Relaxed structures from a DFT study of Rh(C2H4)(PF3)2 adsorbed on Al/Rh-terminated RhAl(110)

They can include metastable forms and reference structures, such as a clean host or a free molecule. Learned potentials proposed many of the starting structures, and made any amorphous part.

A slab (Al56C2F6H4P2Rh57), relaxed in rev-vdW-DF2 with the first 56 atoms held:
127
Lattice="14.6469 0 0 -4.8823 12.0831 0 0 0 25" pbc="T T F"
Al 3.662 0 6
Al 10.985 0 6
Rh 1.221 0.863 6
Rh 8.544 0.863 6
Al 6.103 1.726 6
Al 13.426 1.726 6
Rh 3.662 2.589 6
Rh 10.985 2.589 6
Al 1.221 3.452 6
Al 8.544 3.452 6
Rh -1.221 4.315 6
Rh 6.103 4.315 6
Al 3.662 5.178 6
Al 10.985 5.178 6
Rh 1.221 6.042 6
Rh 8.544 6.042 6
Al -1.221 6.905 6
Al 6.103 6.905 6
Rh 3.662 7.768 6
Rh 10.985 7.768 6
Al 1.221 8.631 6
Al 8.544 8.631 6
Rh -1.221 9.494 6
Rh 6.103 9.494 6
Al -3.662 10.357 6
Al 3.662 10.357 6
Rh 1.221 11.22 6
Rh 8.544 11.22 6
Al 0 0 8.114
Al 7.323 0 8.114
Rh 4.882 0.863 8.114
Rh 12.206 0.863 8.114
Al 2.441 1.726 8.114
Al 9.765 1.726 8.114
Rh 0 2.589 8.114
Rh 7.323 2.589 8.114
Al 4.882 3.452 8.114
Al 12.206 3.452 8.114
Rh 2.441 4.315 8.114
Rh 9.765 4.315 8.114
Al 0 5.178 8.114
Al 7.323 5.178 8.114
Rh -2.441 6.042 8.114
Rh 4.882 6.042 8.114
Al 2.441 6.905 8.114
Al 9.765 6.905 8.114
Rh 0 7.768 8.114
Rh 7.323 7.768 8.114
Al -2.441 8.631 8.114
Al 4.882 8.631 8.114
Rh 2.441 9.494 8.114
Rh 9.765 9.494 8.114
Al 0 10.357 8.114
Al 7.323 10.357 8.114
Rh -2.441 11.22 8.114
Rh 4.882 11.22 8.114
Al 3.66 0.001 10.238
Rh 1.218 0.869 10.182
Rh 8.54 0.863 10.177
Al 6.098 1.726 10.236
Al 13.431 1.728 10.245
Rh 3.661 2.591 10.18
Rh 10.987 2.593 10.19
Al 1.216 3.45 10.247
Al 8.536 3.452 10.235
Rh -1.226 4.323 10.189
Rh 6.103 4.316 10.183
Al 3.667 5.183 10.231
Rh 1.213 6.037 10.193
Rh 8.545 6.043 10.18
Al 6.105 6.906 10.236
Rh 3.663 7.77 10.177
Rh 10.996 7.752 10.196
Al 1.224 8.636 10.236
Al 8.544 8.633 10.237
Rh -1.221 9.494 10.181
Rh 6.102 9.494 10.181
Al -3.663 10.36 10.236
Al 3.661 10.358 10.234
Rh 1.219 11.221 10.181
Rh 8.542 11.224 10.18
Al 6.101 12.079 10.237
Al 10.986 5.18 10.254
Al -1.222 6.902 10.258
Rh 12.201 0.844 12.238
Rh 4.878 0.868 12.242
Rh 7.31 2.581 12.242
Rh 2.47 4.322 12.231
Rh 9.73 4.32 12.233
Rh 4.891 6.05 12.241
Rh 0.015 7.797 12.235
Rh 7.323 7.771 12.242
Rh 2.451 9.508 12.242
Rh 9.76 9.501 12.237
Rh -2.44 11.223 12.242
Rh 4.873 11.213 12.24
Rh 0.006 2.578 12.266
Rh 12.182 6.072 12.319
Al 0.006 0.001 12.413
Al 7.314 0 12.428
Al 2.441 1.728 12.411
Al 9.742 1.709 12.378
Al 12.175 3.431 12.368
Al 4.888 3.455 12.425
Al 0.028 5.195 12.414
Al 7.31 5.182 12.426
Al 2.462 6.928 12.384
Al 9.748 6.921 12.408
Al 4.886 8.632 12.428
Al -2.45 8.652 12.397
Al 7.317 10.349 12.423
Al 0.005 10.374 12.425
Rh -1.316 4.304 14.397
H 1.52 4.872 14.62
P -2.294 6.094 15.23
F -1.829 7.624 15.151
F 10.535 2.63 15.329
F 10.78 6.306 15.349
C 0.709 4.888 15.355
F 12.492 1.255 15.468
P 12.111 2.795 15.486
H 0.688 2.745 15.552
C 0.262 3.689 15.899
H 0.587 5.83 15.893
F -2.061 6.025 16.818
H -0.193 3.679 16.89
F 12.09 2.958 17.065

A slab (Al56C2F6H4P2Rh57), relaxed in rev-vdW-DF2 with the first 56 atoms held:
127
Lattice="14.6469 0 0 -4.8823 12.0831 0 0 0 25" pbc="T T F"
Al 3.662 0 6
Al 10.985 0 6
Rh 1.221 0.863 6
Rh 8.544 0.863 6
Al 6.103 1.726 6
Al 13.426 1.726 6
Rh 3.662 2.589 6
Rh 10.985 2.589 6
Al 1.221 3.452 6
Al 8.544 3.452 6
Rh -1.221 4.315 6
Rh 6.103 4.315 6
Al 3.662 5.178 6
Al 10.985 5.178 6
Rh 1.221 6.042 6
Rh 8.544 6.042 6
Al -1.221 6.905 6
Al 6.103 6.905 6
Rh 3.662 7.768 6
Rh 10.985 7.768 6
Al 1.221 8.631 6
Al 8.544 8.631 6
Rh -1.221 9.494 6
Rh 6.103 9.494 6
Al -3.662 10.357 6
Al 3.662 10.357 6
Rh 1.221 11.22 6
Rh 8.544 11.22 6
Al 0 0 8.114
Al 7.323 0 8.114
Rh 4.882 0.863 8.114
Rh 12.206 0.863 8.114
Al 2.441 1.726 8.114
Al 9.765 1.726 8.114
Rh 0 2.589 8.114
Rh 7.323 2.589 8.114
Al 4.882 3.452 8.114
Al 12.206 3.452 8.114
Rh 2.441 4.315 8.114
Rh 9.765 4.315 8.114
Al 0 5.178 8.114
Al 7.323 5.178 8.114
Rh -2.441 6.042 8.114
Rh 4.882 6.042 8.114
Al 2.441 6.905 8.114
Al 9.765 6.905 8.114
Rh 0 7.768 8.114
Rh 7.323 7.768 8.114
Al -2.441 8.631 8.114
Al 4.882 8.631 8.114
Rh 2.441 9.494 8.114
Rh 9.765 9.494 8.114
Al 0 10.357 8.114
Al 7.323 10.357 8.114
Rh -2.441 11.22 8.114
Rh 4.882 11.22 8.114
Al 3.667 0.004 10.238
Al 10.986 0.002 10.247
Rh 1.214 0.859 10.2
Rh 8.547 0.86 10.181
Al 6.107 1.727 10.236
Rh 3.664 2.59 10.179
Rh 10.992 2.578 10.187
Al 1.225 3.456 10.238
Al 8.544 3.452 10.237
Rh -1.218 4.313 10.181
Rh 6.103 4.316 10.181
Al 3.663 5.179 10.235
Al 10.982 5.179 10.235
Rh 1.221 6.042 10.181
Rh 8.542 6.044 10.182
Al -1.22 6.904 10.236
Al 6.099 6.9 10.237
Rh 3.659 7.768 10.178
Rh 10.977 7.778 10.188
Al 1.219 8.632 10.236
Al 8.547 8.63 10.248
Rh -1.222 9.498 10.181
Rh 6.105 9.495 10.183
Al 3.657 10.356 10.236
Rh 1.22 11.221 10.183
Rh 8.547 11.222 10.185
Al 13.424 1.722 10.253
Al -3.667 10.356 10.252
Rh 4.899 0.873 12.244
Rh 0.008 2.618 12.24
Rh 7.326 2.59 12.242
Rh 2.453 4.328 12.242
Rh 9.758 4.317 12.239
Rh -2.44 6.038 12.238
Rh 4.875 6.036 12.242
Rh 7.313 7.745 12.24
Rh 0.001 7.772 12.241
Rh 2.434 9.488 12.244
Rh -2.413 11.219 12.24
Rh 4.86 11.216 12.24
Rh 12.188 0.882 12.282
Rh 9.777 9.472 12.282
Al 7.296 10.336 12.348
Al 0.028 0.021 12.421
Al 7.322 0.001 12.429
Al 2.467 1.745 12.385
Al 9.756 1.729 12.418
Al 4.893 3.458 12.429
Al 12.188 3.465 12.385
Al 0.006 5.199 12.418
Al 7.316 5.168 12.43
Al 2.439 6.907 12.427
Al 9.764 6.895 12.417
Al -2.432 8.613 12.386
Al 4.864 8.615 12.392
Al 0.016 10.36 12.419
Rh 8.539 11.224 14.386
H 7.209 8.736 14.911
H 5.748 10.773 14.884
F -0.422 2.289 15.184
F -2.872 10.95 15.192
P 13.219 1.075 15.408
P 10.298 10.399 15.414
F 11.875 1.921 15.474
F 10.655 8.852 15.48
C 7.366 9.553 15.621
C 6.564 10.672 15.606
H 7.96 9.311 16.504
H 6.513 11.327 16.477
F 13.416 0.99 16.985
F 10.279 10.614 16.991

A slab (Al56C2F6H4P2Rh57), relaxed in rev-vdW-DF2 with the first 56 atoms held:
127
Lattice="14.6469 0 0 -4.8823 12.0831 0 0 0 25" pbc="T T F"
Al 3.662 0 6
Al 10.985 0 6
Rh 1.221 0.863 6
Rh 8.544 0.863 6
Al 6.103 1.726 6
Al 13.426 1.726 6
Rh 3.662 2.589 6
Rh 10.985 2.589 6
Al 1.221 3.452 6
Al 8.544 3.452 6
Rh -1.221 4.315 6
Rh 6.103 4.315 6
Al 3.662 5.178 6
Al 10.985 5.178 6
Rh 1.221 6.042 6
Rh 8.544 6.042 6
Al -1.221 6.905 6
Al 6.103 6.905 6
Rh 3.662 7.768 6
Rh 10.985 7.768 6
Al 1.221 8.631 6
Al 8.544 8.631 6
Rh -1.221 9.494 6
Rh 6.103 9.494 6
Al -3.662 10.357 6
Al 3.662 10.357 6
Rh 1.221 11.22 6
Rh 8.544 11.22 6
Al 0 0 8.114
Al 7.323 0 8.114
Rh 4.882 0.863 8.114
Rh 12.206 0.863 8.114
Al 2.441 1.726 8.114
Al 9.765 1.726 8.114
Rh 0 2.589 8.114
Rh 7.323 2.589 8.114
Al 4.882 3.452 8.114
Al 12.206 3.452 8.114
Rh 2.441 4.315 8.114
Rh 9.765 4.315 8.114
Al 0 5.178 8.114
Al 7.323 5.178 8.114
Rh -2.441 6.042 8.114
Rh 4.882 6.042 8.114
Al 2.441 6.905 8.114
Al 9.765 6.905 8.114
Rh 0 7.768 8.114
Rh 7.323 7.768 8.114
Al -2.441 8.631 8.114
Al 4.882 8.631 8.114
Rh 2.441 9.494 8.114
Rh 9.765 9.494 8.114
Al 0 10.357 8.114
Al 7.323 10.357 8.114
Rh -2.441 11.22 8.114
Rh 4.882 11.22 8.114
Al 3.664 0.004 10.237
Rh 1.222 0.859 10.18
Rh 8.546 0.862 10.181
Al 6.104 1.725 10.234
Al 13.427 1.723 10.236
Rh 3.663 2.589 10.181
Rh 10.986 2.589 10.181
Al 1.221 3.45 10.237
Al 8.541 3.447 10.236
Rh -1.232 4.331 10.196
Rh 6.102 4.313 10.177
Al 3.659 5.177 10.236
Rh 1.22 6.04 10.18
Rh 8.552 6.046 10.193
Al 6.097 6.9 10.231
Rh 3.662 7.767 10.183
Rh 10.991 7.76 10.189
Al 1.228 8.631 10.235
Al 8.549 8.633 10.248
Rh -1.223 9.49 10.19
Rh 6.104 9.492 10.18
Al -3.666 10.355 10.245
Al 3.666 10.357 10.236
Rh 1.224 11.22 10.177
Rh 8.547 11.214 10.182
Al 6.104 12.082 10.238
Al 10.987 5.181 10.258
Al -1.222 6.903 10.254
Rh 4.892 0.869 12.24
Rh 12.205 0.86 12.242
Rh 0.005 2.582 12.237
Rh 7.314 2.575 12.242
Rh 2.442 4.312 12.242
Rh 9.75 4.286 12.235
Rh 4.874 6.033 12.241
Rh 0.034 7.763 12.233
Rh 7.294 7.761 12.231
Rh 2.455 9.502 12.242
Rh -2.436 11.239 12.238
Rh 4.887 11.215 12.242
Rh -2.417 6.011 12.319
Rh 9.759 9.504 12.266
Al 7.333 0 12.428
Al 14.641 -0.001 12.413
Al 2.447 1.734 12.423
Al 9.759 1.709 12.425
Al 12.214 3.43 12.397
Al 4.879 3.45 12.428
Al 0.016 5.162 12.408
Al 7.303 5.155 12.383
Al 2.455 6.901 12.426
Al 9.737 6.888 12.415
Al 4.876 8.627 12.425
Al -2.411 8.651 12.369
Al 0.022 10.374 12.378
Al 7.324 10.355 12.411
Rh 11.082 7.774 14.399
H 8.239 7.227 14.618
F 11.597 4.456 15.154
P 12.063 5.986 15.232
C 9.055 7.185 15.348
F -0.774 9.461 15.325
F -1.011 5.773 15.352
P -2.349 9.289 15.485
F -2.737 10.827 15.466
H 9.094 9.322 15.602
H 9.17 6.228 15.861
C 9.515 8.366 15.921
F 11.829 6.055 16.82
H 9.977 8.345 16.909
F -2.324 9.128 17.064

A slab (Al56C2F6H4P2Rh57), relaxed in rev-vdW-DF2 with the first 56 atoms held:
127
Lattice="14.6469 0 0 -4.8823 12.0831 0 0 0 25" pbc="T T F"
Al 3.662 0 6
Al 10.985 0 6
Rh 1.221 0.863 6
Rh 8.544 0.863 6
Al 6.103 1.726 6
Al 13.426 1.726 6
Rh 3.662 2.589 6
Rh 10.985 2.589 6
Al 1.221 3.452 6
Al 8.544 3.452 6
Rh -1.221 4.315 6
Rh 6.103 4.315 6
Al 3.662 5.178 6
Al 10.985 5.178 6
Rh 1.221 6.042 6
Rh 8.544 6.042 6
Al -1.221 6.905 6
Al 6.103 6.905 6
Rh 3.662 7.768 6
Rh 10.985 7.768 6
Al 1.221 8.631 6
Al 8.544 8.631 6
Rh -1.221 9.494 6
Rh 6.103 9.494 6
Al -3.662 10.357 6
Al 3.662 10.357 6
Rh 1.221 11.22 6
Rh 8.544 11.22 6
Al 0 0 8.114
Al 7.323 0 8.114
Rh 4.882 0.863 8.114
Rh 12.206 0.863 8.114
Al 2.441 1.726 8.114
Al 9.765 1.726 8.114
Rh 0 2.589 8.114
Rh 7.323 2.589 8.114
Al 4.882 3.452 8.114
Al 12.206 3.452 8.114
Rh 2.441 4.315 8.114
Rh 9.765 4.315 8.114
Al 0 5.178 8.114
Al 7.323 5.178 8.114
Rh -2.441 6.042 8.114
Rh 4.882 6.042 8.114
Al 2.441 6.905 8.114
Al 9.765 6.905 8.114
Rh 0 7.768 8.114
Rh 7.323 7.768 8.114
Al -2.441 8.631 8.114
Al 4.882 8.631 8.114
Rh 2.441 9.494 8.114
Rh 9.765 9.494 8.114
Al 0 10.357 8.114
Al 7.323 10.357 8.114
Rh -2.441 11.22 8.114
Rh 4.882 11.22 8.114
Al 3.662 0.001 10.234
Rh 1.221 0.867 10.181
Rh 8.541 0.869 10.18
Al 6.101 1.723 10.24
Al 13.429 1.72 10.232
Rh 3.659 2.589 10.179
Rh 10.977 2.605 10.193
Al 1.215 3.453 10.237
Rh -1.226 4.317 10.179
Rh 6.102 4.312 10.185
Al 3.657 5.181 10.238
Rh 1.218 6.041 10.185
Rh 8.558 6.017 10.206
Al -1.212 6.91 10.231
Al 6.103 6.91 10.247
Rh 3.662 7.768 10.181
Rh 10.98 7.769 10.191
Al 1.224 8.632 10.237
Al 8.541 8.626 10.247
Rh -1.217 9.495 10.18
Rh 6.103 9.491 10.181
Al -3.657 10.362 10.237
Al 3.662 10.357 10.238
Rh 1.221 11.223 10.181
Rh 8.551 11.211 10.174
Al 6.105 12.08 10.23
Al 8.552 3.455 10.272
Al 10.981 5.177 10.265
Rh 4.868 0.857 12.243
Rh 12.207 0.858 12.224
Rh -0.014 2.595 12.243
Rh 7.317 2.558 12.249
Rh 2.43 4.311 12.241
Rh -2.402 6.063 12.226
Rh 4.856 6.053 12.242
Rh 0.016 7.778 12.246
Rh 2.443 9.495 12.242
Rh 9.767 9.533 12.239
Rh -2.433 11.235 12.241
Rh 4.879 11.225 12.24
Al 7.25 5.157 12.346
Rh 7.305 7.793 12.263
Al 0 0.022 12.42
Al 2.427 1.73 12.426
Al 9.778 1.713 12.367
Al 4.857 3.443 12.388
Al 12.207 3.434 12.387
Rh 9.803 4.33 12.389
Al 0.003 5.178 12.423
Al 2.437 6.909 12.427
Al 9.811 6.962 12.394
Al 4.883 8.64 12.428
Al -2.419 8.654 12.395
Al 0.005 10.359 12.425
Al 7.308 10.368 12.398
Al 2.435 12.068 12.423
Rh 8.511 5.977 14.31
H 11.599 3.574 14.489
C 10.517 3.85 14.453
H 9.959 2.973 14.814
C 10.257 5.067 15.241
H 11.071 5.801 15.187
F 9.416 9.078 15.235
F 7.281 3.1 15.474
P 8.499 7.805 15.516
P 7.199 4.692 15.557
F 5.617 4.816 15.599
F 7.147 8.589 15.773
H 9.96 4.888 16.284
F 8.915 7.629 17.037
F 7.434 4.794 17.125
